Relaxed surfaces of Zn2SnO4 (P4122)

Miller indices refer to the conventional cell with roughly a = 6.1 Å, c = 8.6 Å. A slab's termination, or an adsorbate's site, needn't be the most stable one. Unless it was free, the lattice is the bulk crystal's, which may come from another functional.

A (100) slab (32 O, 8 Sn and 16 Zn atoms), relaxed in r2SCAN+rVV10:
56
Lattice="6.1153 0 0 0 8.5886 0 0 0 26.5106" pbc="T T F"
O 1.451 6.3 7.117
O 4.657 6.432 7.119
Zn 6.05 5.136 7.439
Zn 0.059 7.596 7.433
Sn 3.054 6.365 8.405
O 0.137 0.377 8.649
O 5.97 3.762 8.648
O 3.14 4.301 8.701
O 2.965 8.428 8.701
Zn 4.508 0.782 9.203
Zn 1.599 3.357 9.204
O 4.497 6.272 9.986
O 1.612 6.457 9.987
Sn 4.641 4.256 10.145
Sn 1.465 8.472 10.145
O 1.606 1.95 10.463
O 4.504 2.189 10.463
O 6.067 4.177 11.617
Zn 1.555 5.351 11.62
Zn 4.554 7.377 11.62
O 0.043 8.551 11.619
O 2.942 0.002 11.688
O 3.167 4.137 11.688
Zn 6.114 2.071 11.881
Sn 3.056 2.069 11.954
O 1.52 1.986 13.26
O 4.593 2.154 13.259
Zn 4.814 4.217 13.256
O 4.595 6.28 13.251
O 1.522 6.448 13.251
Zn 1.301 8.511 13.255
Zn 0.002 6.365 14.629
Sn 3.059 6.364 14.556
O 3.173 4.296 14.822
O 2.948 8.431 14.822
Zn 4.56 1.057 14.891
Zn 1.561 3.082 14.891
O 6.072 4.257 14.892
O 0.049 8.472 14.894
O 4.509 6.244 16.047
O 1.612 6.484 16.048
Sn 4.65 4.178 16.366
Sn 1.474 8.55 16.366
O 1.618 1.977 16.524
O 4.504 2.163 16.524
Zn 1.608 5.077 17.308
Zn 4.517 7.652 17.307
O 2.975 0.007 17.81
O 3.15 4.134 17.81
O 5.979 4.671 17.862
O 0.146 8.056 17.862
Sn 3.061 2.07 18.106
Zn 0.065 0.842 19.071
Zn 6.056 3.302 19.078
O 4.664 2.006 19.394
O 1.458 2.138 19.392

A (100) slab (32 O, 8 Sn and 16 Zn atoms), relaxed in r2SCAN+rVV10:
56
Lattice="6.1153 0 0 0 8.5886 0 0 0 26.6264" pbc="T T F"
O 1.751 1.925 7.117
Zn 1.62 0.153 7.259
O 1.685 6.792 7.294
Zn 1.556 3.161 8.449
Zn 0.156 6.38 8.614
O 0.09 4.445 8.734
O 3.197 4.393 8.758
Sn 2.965 6.362 8.755
O 0.091 8.428 8.781
O 3.047 8.432 8.924
Zn 4.65 0.815 9.15
O 4.605 6.367 10.017
Sn 4.769 4.265 10.109
O 1.582 6.542 10.244
Sn 1.459 0.022 10.313
O 1.575 2.062 10.416
O 4.574 2.239 10.387
O 3.251 4.238 11.687
O 6.049 4.251 11.719
Zn 4.574 7.512 11.747
O 0.052 0.071 11.772
O 2.957 0.112 11.786
Zn 1.571 5.318 11.822
Sn 3.055 2.198 11.881
Zn 0.021 2.185 11.957
O 4.559 2.221 13.24
O 1.571 2.119 13.276
Zn 4.73 4.336 13.254
O 4.544 6.414 13.35
Zn 1.385 0.042 13.372
O 1.557 6.515 13.386
Sn 3.06 6.492 14.746
Zn 6.094 6.479 14.669
Zn 4.544 1.024 14.804
O 3.159 4.406 14.84
Zn 1.542 3.217 14.879
O 6.063 4.365 14.854
O 0.067 8.545 14.907
O 2.864 8.532 14.939
O 4.54 6.356 16.21
O 1.541 6.533 16.239
Sn 4.656 4.316 16.313
O 4.533 2.248 16.382
Sn 1.346 8.56 16.517
O 1.51 2.072 16.609
Zn 1.465 5.11 17.476
O 3.068 4.138 17.702
O 6.024 4.133 17.845
O 2.918 0.099 17.868
O 6.025 0.15 17.892
Sn 3.15 2.067 17.871
Zn 5.96 2.086 18.012
Zn 4.559 7.455 18.177
O 4.431 2.498 19.332
Zn 4.495 4.448 19.367
O 4.364 6.22 19.51

A (001) slab (64 O, 16 Sn and 32 Zn atoms), relaxed in r2SCAN+rVV10:
112
Lattice="8.6483 0 0 0 8.6483 0 0 0 31.4573" pbc="T T F"
O 7.768 1.346 7.628
Zn 6.457 0.187 7.849
O 3.121 0.895 8.064
O 7.346 5.266 8.094
Zn 1.097 1.045 8.188
O 5.516 3.186 8.156
O 3.451 5.635 8.235
O 1.092 7.666 8.165
O 0.886 3.109 8.31
Sn 7.505 3.283 8.262
Zn 5.341 5.191 8.271
Sn 3.075 7.572 8.326
O 5.273 7.579 8.297
Zn 8.599 6.409 9.12
Zn 4.244 2.099 9.155
O 1.057 1.147 10.338
O 7.672 3.088 10.321
Sn 1.17 3.186 10.314
Zn 3.343 5.281 10.274
O 7.491 7.653 10.309
O 5.511 0.948 10.42
O 3.196 3.257 10.381
O 1.127 5.287 10.399
O 5.392 5.466 10.372
O 3.38 7.523 10.36
Sn 5.465 7.474 10.409
Zn 7.751 0.996 10.549
Zn 2.182 0.013 11.468
Zn 6.526 4.298 11.45
O 1.148 3.38 12.396
O 3.171 5.391 12.426
O 7.494 1.047 12.54
Sn 5.461 1.16 12.505
Zn 3.347 3.365 12.485
Sn 1.147 5.483 12.469
O 5.494 7.7 12.458
Zn 7.654 7.656 12.539
O 3.37 1.159 12.593
O 5.379 3.178 12.576
O 7.688 5.487 12.58
O 1.031 7.509 12.562
Zn 0.028 2.223 13.594
Zn 4.308 6.503 13.58
O 5.271 1.15 14.578
O 3.254 3.185 14.596
O 0.953 5.47 14.55
O 7.589 7.496 14.627
O 1.149 1.061 14.71
Sn 3.174 1.159 14.66
Zn 5.286 3.356 14.659
O 7.504 3.375 14.733
O 5.472 5.387 14.706
Sn 7.503 5.473 14.657
Zn 0.976 7.668 14.657
O 3.174 7.699 14.732
Zn 2.117 4.328 15.722
Zn 6.442 8.645 15.735
O 3.18 0.949 16.724
O 5.473 3.263 16.747
O 7.499 5.274 16.726
Zn 0.962 0.968 16.798
Sn 7.498 3.165 16.797
Zn 5.3 5.305 16.8
O 3.265 5.476 16.83
Sn 3.179 7.5 16.8
O 1.148 7.585 16.752
O 7.578 1.139 16.861
O 0.947 3.174 16.88
O 5.277 7.503 16.907
Zn 4.352 2.101 17.864
Zn 8.632 6.469 17.877
O 1.055 1.146 18.881
O 7.694 3.166 18.864
O 3.17 3.277 18.917
Zn 3.33 5.316 18.919
O 5.355 5.464 18.895
O 3.364 7.486 18.877
Zn 7.672 0.959 18.972
Sn 1.137 3.164 18.952
O 1.17 5.272 18.999
Sn 5.471 7.489 18.988
O 7.495 7.582 19.031
O 5.472 0.944 19.061
Zn 2.202 0.026 20.007
Zn 6.506 4.312 19.989
Zn 3.426 3.328 20.908
O 1.187 3.377 21.037
Sn 1.141 5.499 21.048
Sn 5.494 1.138 21.144
O 7.52 1.067 21.077
O 3.348 1.236 21.137
O 5.381 3.177 21.119
O 3.167 5.32 21.149
O 7.704 5.449 21.097
O 1.068 7.507 21.085
O 5.451 7.685 21.058
Zn 7.667 7.692 21.183
Zn 8.568 2.225 22.303
Zn 4.275 6.564 22.338
O 5.211 1.216 23.147
Sn 7.399 5.401 23.131
Sn 3.181 1.041 23.195
O 0.948 5.394 23.16
O 7.775 7.338 23.223
Zn 1.017 7.782 23.186
O 1.192 1.138 23.301
Zn 5.422 3.28 23.269
O 5.416 5.307 23.293
O 7.445 3.429 23.394
O 3.022 7.707 23.363
Zn 2.133 4.137 23.608
O 3.444 2.979 23.829

A (110) slab (48 O, 12 Sn and 24 Zn atoms), relaxed in r2SCAN+rVV10:
84
Lattice="8.5886 0 0 0 8.6483 0 0 0 27.2525" pbc="T T F"
O 2.396 7.871 7.689
Zn 1.107 6.662 7.864
O 0.174 1.139 8.095
O 2.02 3.208 8.145
O 4.284 5.581 8.145
O 6.361 7.419 8.112
Zn 0.007 3.178 8.185
Zn 6.322 5.411 8.2
O 6.654 3.485 8.253
O 8.554 5.369 8.278
O 4.156 0.935 8.372
Sn 2.145 1.237 8.363
Sn 4.391 7.558 8.355
Zn 7.507 0.035 9.13
Zn 3.212 4.347 9.212
Sn 6.413 3.182 10.219
O 0.132 7.486 10.306
O 2.184 1.041 10.377
O 6.398 1.154 10.356
O 8.499 3.37 10.383
O 6.514 5.308 10.385
Sn 8.563 5.44 10.361
O 4.157 7.585 10.371
Zn 4.309 1.006 10.471
O 4.355 3.211 10.468
O 2.05 5.49 10.505
Zn 2.169 7.721 10.671
Zn 1.053 2.196 11.5
Zn 5.341 6.466 11.491
Zn 6.456 1.009 12.401
O 6.347 3.163 12.369
O 0.075 5.49 12.448
Zn 8.562 7.678 12.417
O 4.337 1.158 12.516
O 8.537 1.045 12.633
Sn 4.292 3.188 12.583
O 2.224 3.368 12.618
O 4.191 5.285 12.613
Sn 2.137 5.458 12.636
O 2.063 7.493 12.626
O 6.496 7.62 12.584
Zn 7.506 4.276 13.56
Zn 3.211 0.048 13.692
O 6.518 0.956 14.635
O 4.242 3.28 14.62
O 6.358 5.48 14.627
Sn 6.431 7.515 14.617
O 8.485 7.687 14.639
Sn 8.587 1.136 14.67
O 0.043 3.167 14.736
O 2.201 5.352 14.668
Zn 4.267 5.294 14.835
O 4.369 7.482 14.804
O 2.053 1.161 14.883
Zn 2.162 3.315 14.852
Zn 5.347 2.128 15.753
Zn 1.047 6.507 15.761
Zn 6.464 5.251 16.582
O 6.344 7.483 16.747
O 0.061 1.114 16.785
Zn 0.015 3.318 16.782
O 4.205 0.954 16.869
O 2.104 3.17 16.897
O 6.479 3.284 16.875
O 8.452 5.388 16.882
O 4.427 5.487 16.946
Sn 4.268 7.532 16.892
O 2.219 7.664 16.867
Sn 2.119 1.142 17.033
Zn 7.506 8.626 18.04
Zn 3.213 4.29 18.123
Sn 6.44 3.087 18.889
O 8.451 3.389 18.881
Sn 0.097 5.415 18.897
O 2.36 0.839 18.999
O 4.26 7.604 18.975
Zn 4.302 1.146 19.068
O 6.314 1.117 19.108
O 2.067 5.553 19.141
O 8.578 7.392 19.107
Zn 2.028 7.562 19.053
O 4.469 3.185 19.157
Zn 5.401 6.31 19.389
O 6.69 5.101 19.563

A (103) slab (64 O, 16 Sn and 32 Zn atoms), relaxed in r2SCAN+rVV10 with the first 44 atoms held:
112
Lattice="6.1153 0 0 0 20.2568 0 0 0 24.6209" pbc="T T F"
O 3.196 12.39 10.845
O 0.058 2.206 10.902
O 2.919 2.183 10.882
O 1.572 7.161 10.922
O 6.057 12.391 10.875
O 4.555 17.374 10.913
O 1.56 17.42 11.01
O 4.544 7.23 11.07
Zn 1.554 9.138 11.272
Zn 4.562 19.312 11.251
Zn 0 16.205 11.52
Sn 3.058 16.157 11.542
Sn 1.428 0.872 11.585
Sn 3.058 5.845 11.628
Zn 4.741 11.001 11.585
Zn 0 5.797 11.651
Zn 4.562 2.69 11.92
Zn 1.554 12.863 11.899
O 4.544 14.771 12.101
O 1.56 4.582 12.16
O 1.572 14.84 12.249
O 4.555 4.627 12.258
O 3.196 9.612 12.326
O 6.057 9.611 12.295
O 0.058 19.795 12.269
O 2.919 19.818 12.289
Sn 4.688 8.231 12.882
Zn 1.374 18.36 12.882
O 3.196 6.851 13.438
O 1.572 1.623 13.515
O 6.057 6.852 13.468
O 4.555 11.836 13.506
O 0.058 16.924 13.495
O 2.919 16.902 13.474
O 1.56 11.881 13.603
O 4.544 1.692 13.663
Zn 4.562 13.773 13.844
Zn 1.554 3.6 13.865
Sn 3.058 10.618 14.135
Zn 0 10.666 14.113
Zn 0 0.258 14.244
Sn 3.058 0.306 14.221
Zn 4.741 5.462 14.178
Sn 1.428 15.591 14.178
O 3.348 0.291 7.103
Sn 4.396 19.137 7.9
Zn 1.385 8.964 8.09
O 2.821 7.676 8.212
O 5.961 17.974 8.158
O 0.016 7.664 8.258
O 1.567 12.605 8.282
O 3.138 17.686 8.323
O 4.539 2.631 8.358
O 1.472 2.627 8.467
O 4.596 12.73 8.513
Sn 3.001 1.425 8.801
Zn 6.045 1.55 8.997
Zn 4.587 4.327 9.048
Sn 1.443 6.424 9.009
Zn 0.019 11.515 9.021
Sn 3.07 11.497 9.023
Zn 1.537 14.368 9.018
Zn 4.69 16.602 9
Zn 1.5 18.354 9.245
Zn 4.474 8.138 9.252
O 4.543 10.138 9.376
O 4.59 0.08 9.525
O 1.534 10.197 9.505
O 1.562 0.071 9.624
O 0.113 5.073 9.639
O 6.012 15.174 9.587
O 2.932 5.126 9.652
O 3.184 15.112 9.708
Zn 1.449 3.574 10.289
Sn 4.685 13.78 10.298
Zn 1.546 7.317 14.527
O 4.556 9.262 14.645
Zn 4.542 17.33 14.633
O 1.544 19.308 14.727
O 3.188 4.054 14.839
O 6.043 4.06 14.79
O 1.563 9.285 14.761
O 0.09 14.213 14.797
O 2.936 14.3 14.805
O 4.542 19.324 14.876
Sn 4.686 2.728 15.502
Zn 1.412 12.803 15.631
O 2.894 11.398 16.035
O 1.669 16.452 16.045
O 3.253 1.263 16.097
O 6.093 1.374 16.052
O 4.515 6.347 16.134
O 1.515 6.316 16.155
O 0.156 11.326 16.152
O 4.632 16.326 16.323
Zn 1.068 18.226 16.375
Sn 3 5.092 16.644
Zn 4.491 8.311 16.585
Zn 1.602 2.142 16.739
Zn 0.026 5.131 16.69
Sn 3.148 15.041 16.721
Zn 4.999 20.057 16.741
Sn 1.413 9.748 16.792
Zn 4.582 11.976 16.772
Zn 6.049 14.969 16.8
O 4.569 3.871 17.185
O 1.55 14.037 17.294
O 1.56 3.902 17.387
O 4.557 13.777 17.373
O 6.05 8.763 17.511
O 3.009 8.977 17.536
O 0.071 19.03 17.648
